Relaxed surfaces of CuGaSnSe4 (I-4)

Miller indices refer to the conventional cell with roughly a = 5.6 Å, c = 11.1 Å. A slab's termination, or an adsorbate's site, needn't be the most stable one. Unless it was free, the lattice is the bulk crystal's, which may come from another functional.

A (100) slab (4 Cu, 4 Ga, 16 Se and 4 Sn atoms), relaxed in r2SCAN+rVV10:
28
Lattice="5.5596 0 0 0 11.1178 0 0 0 25.6782" pbc="T T F"
Se 1.279 1.179 7.009
Se 4.121 4.291 7.216
Sn 2.611 2.63 8.443
Cu 0.28 0.431 8.974
Ga 5.149 5.114 9.124
Se 4.054 7.075 9.873
Se 1.506 9.738 9.869
Se 4.19 1.525 10.202
Se 1.368 4.119 10.247
Ga 2.782 0.007 11.403
Cu 2.87 5.613 11.401
Sn 0.061 8.363 11.485
Se 1.221 1.345 12.72
Se 4.316 4.181 12.723
Se 1.559 6.904 12.959
Se 4.024 9.74 12.955
Sn 2.719 2.804 14.193
Cu 5.469 0.054 14.278
Ga 5.557 5.566 14.275
Se 1.412 9.678 15.432
Se 4.15 7.084 15.476
Se 4.285 1.516 15.806
Se 1.274 4.179 15.81
Ga 3.19 10.673 16.554
Cu 2.5 5.99 16.704
Sn 0.169 8.189 17.235
Se 4.219 9.85 18.462
Se 1.501 6.737 18.669

A (001) slab (6 Cu, 6 Ga, 24 Se and 6 Sn atoms), relaxed in r2SCAN+rVV10 with the first 16 atoms held:
42
Lattice="5.5596 0 0 0 11.1193 0 0 0 30.9567" pbc="T T F"
Sn 0 2.78 12.699
Sn 0 8.339 12.699
Se 4.038 1.25 14.083
Se 1.522 4.309 14.083
Se 4.038 6.81 14.083
Se 1.522 9.869 14.083
Cu 0 0 15.478
Ga 2.78 2.78 15.478
Cu 0 5.56 15.478
Ga 2.78 8.339 15.478
Se 1.25 1.522 16.873
Se 4.309 4.038 16.873
Se 1.25 7.082 16.873
Se 4.309 9.597 16.873
Sn 2.78 0 18.258
Sn 2.78 5.56 18.258
Sn 2.113 1.119 7.517
Se 3.624 6.425 8.441
Se 4.512 1.622 8.512
Se 1.867 4.651 8.464
Se 1.471 9.811 8.465
Cu 2.779 2.809 9.802
Ga 5.505 5.546 9.836
Cu 2.808 8.225 9.807
Ga 0.004 11.048 9.895
Se 4.007 9.773 11.231
Se 1.543 1.304 11.263
Se 4.057 4.264 11.31
Se 1.426 6.847 11.255
Se 4.266 1.551 19.574
Se 1.378 3.952 19.597
Se 4.268 6.939 19.841
Se 1.273 9.665 19.772
Ga 5.529 0.143 21.089
Cu 2.838 2.747 21.116
Ga 0.115 5.341 21.081
Cu 2.808 8.411 21.227
Se 0.984 1.919 22.473
Se 4.694 3.563 22.487
Se 1.277 6.933 22.477
Se 3.945 10.129 22.528
Sn 4.421 7.708 23.41

A (110) slab (8 Cu, 8 Ga, 32 Se and 8 Sn atoms), relaxed in r2SCAN+rVV10:
56
Lattice="7.8625 0 0 0 11.1178 0 0 0 30.0155" pbc="T T F"
Sn 5.39 4.313 6.754
Se 7.08 6.511 7.037
Se 4.719 6.868 7.298
Se 1.918 9.842 8.457
Se 1.95 4.243 8.863
Se 5.913 9.808 9.029
Cu 4.082 5.43 9.176
Ga 7.645 5.408 9.194
Se 5.887 3.822 9.362
Ga 3.699 10.713 9.514
Cu 0.188 10.816 9.607
Sn 1.954 2.809 11.02
Se 0.239 6.942 11.01
Se 4.088 1.369 11.05
Se 7.66 1.41 11.123
Se 3.77 6.958 11.067
Sn 5.949 8.305 11.101
Se 1.951 9.707 12.826
Se 5.903 4.169 12.857
Cu 0.014 5.569 12.987
Ga 3.936 5.578 13.045
Cu 3.929 11.096 13.032
Ga 0.004 0.003 13.089
Se 1.971 4.172 13.193
Se 5.892 9.717 13.25
Se 3.743 1.391 14.98
Sn 5.895 2.785 15.015
Se 4.12 6.95 15.035
Se 7.675 6.953 14.958
Sn 1.967 8.344 15
Se 0.187 1.394 15.058
Se 1.971 4.158 16.765
Se 5.891 9.731 16.822
Ga 7.859 5.562 16.926
Ga 3.927 0.02 16.97
Cu 7.849 0.011 17.029
Cu 3.934 5.537 16.984
Se 5.912 4.149 17.189
Se 1.959 9.728 17.159
Se 4.093 1.399 18.949
Sn 1.914 2.746 18.914
Se 0.203 6.969 18.892
Se 7.624 1.383 19.006
Se 3.775 6.928 18.965
Sn 5.908 8.367 18.996
Cu 7.675 5.257 20.409
Ga 4.163 5.154 20.501
Se 1.975 9.381 20.653
Ga 0.217 10.967 20.821
Cu 3.781 10.989 20.839
Se 1.949 4.249 20.987
Se 5.913 9.802 21.152
Se 5.945 4.283 21.559
Se 3.144 1.31 22.718
Se 0.782 0.952 22.979
Sn 2.472 9.872 23.261

A (100) slab (6 Cu, 6 Ga, 24 Se and 6 Sn atoms), relaxed in r2SCAN+rVV10 with the first 18 atoms held:
42
Lattice="5.5596 0 0 0 11.1178 0 0 0 31.2378" pbc="T T F"
Se 1.25 1.395 12.707
Se 4.302 4.164 12.7
Se 1.529 6.954 12.971
Se 4.038 9.723 12.979
Cu 0 0 14.229
Sn 2.78 2.779 14.229
Ga 0 5.559 14.229
Se 4.03 6.954 15.487
Se 1.522 9.723 15.479
Se 4.309 1.395 15.751
Se 1.258 4.164 15.758
Ga 2.78 0 17.009
Cu 2.78 5.559 17.009
Sn 0 8.338 17.009
Se 1.25 1.395 18.267
Se 4.302 4.164 18.259
Se 1.529 6.954 18.531
Se 4.038 9.723 18.538
Se 1.288 1.186 7.005
Se 4.12 4.281 7.211
Sn 2.617 2.626 8.454
Cu 0.296 0.434 8.97
Ga 5.152 5.117 9.11
Se 4.033 7.064 9.867
Se 1.518 9.748 9.883
Se 4.202 1.51 10.201
Se 1.363 4.131 10.246
Ga 2.795 0.011 11.435
Cu 2.849 5.628 11.423
Sn 0.036 8.375 11.46
Cu 5.49 0.069 19.815
Sn 2.744 2.816 19.778
Ga 5.545 5.57 19.803
Se 4.137 7.069 21.037
Se 1.417 9.69 20.992
Se 4.306 1.505 21.371
Se 1.261 4.189 21.355
Ga 3.188 10.676 22.127
Cu 2.484 5.993 22.268
Sn 0.163 8.185 22.783
Se 4.219 9.839 24.027
Se 1.492 6.745 24.233
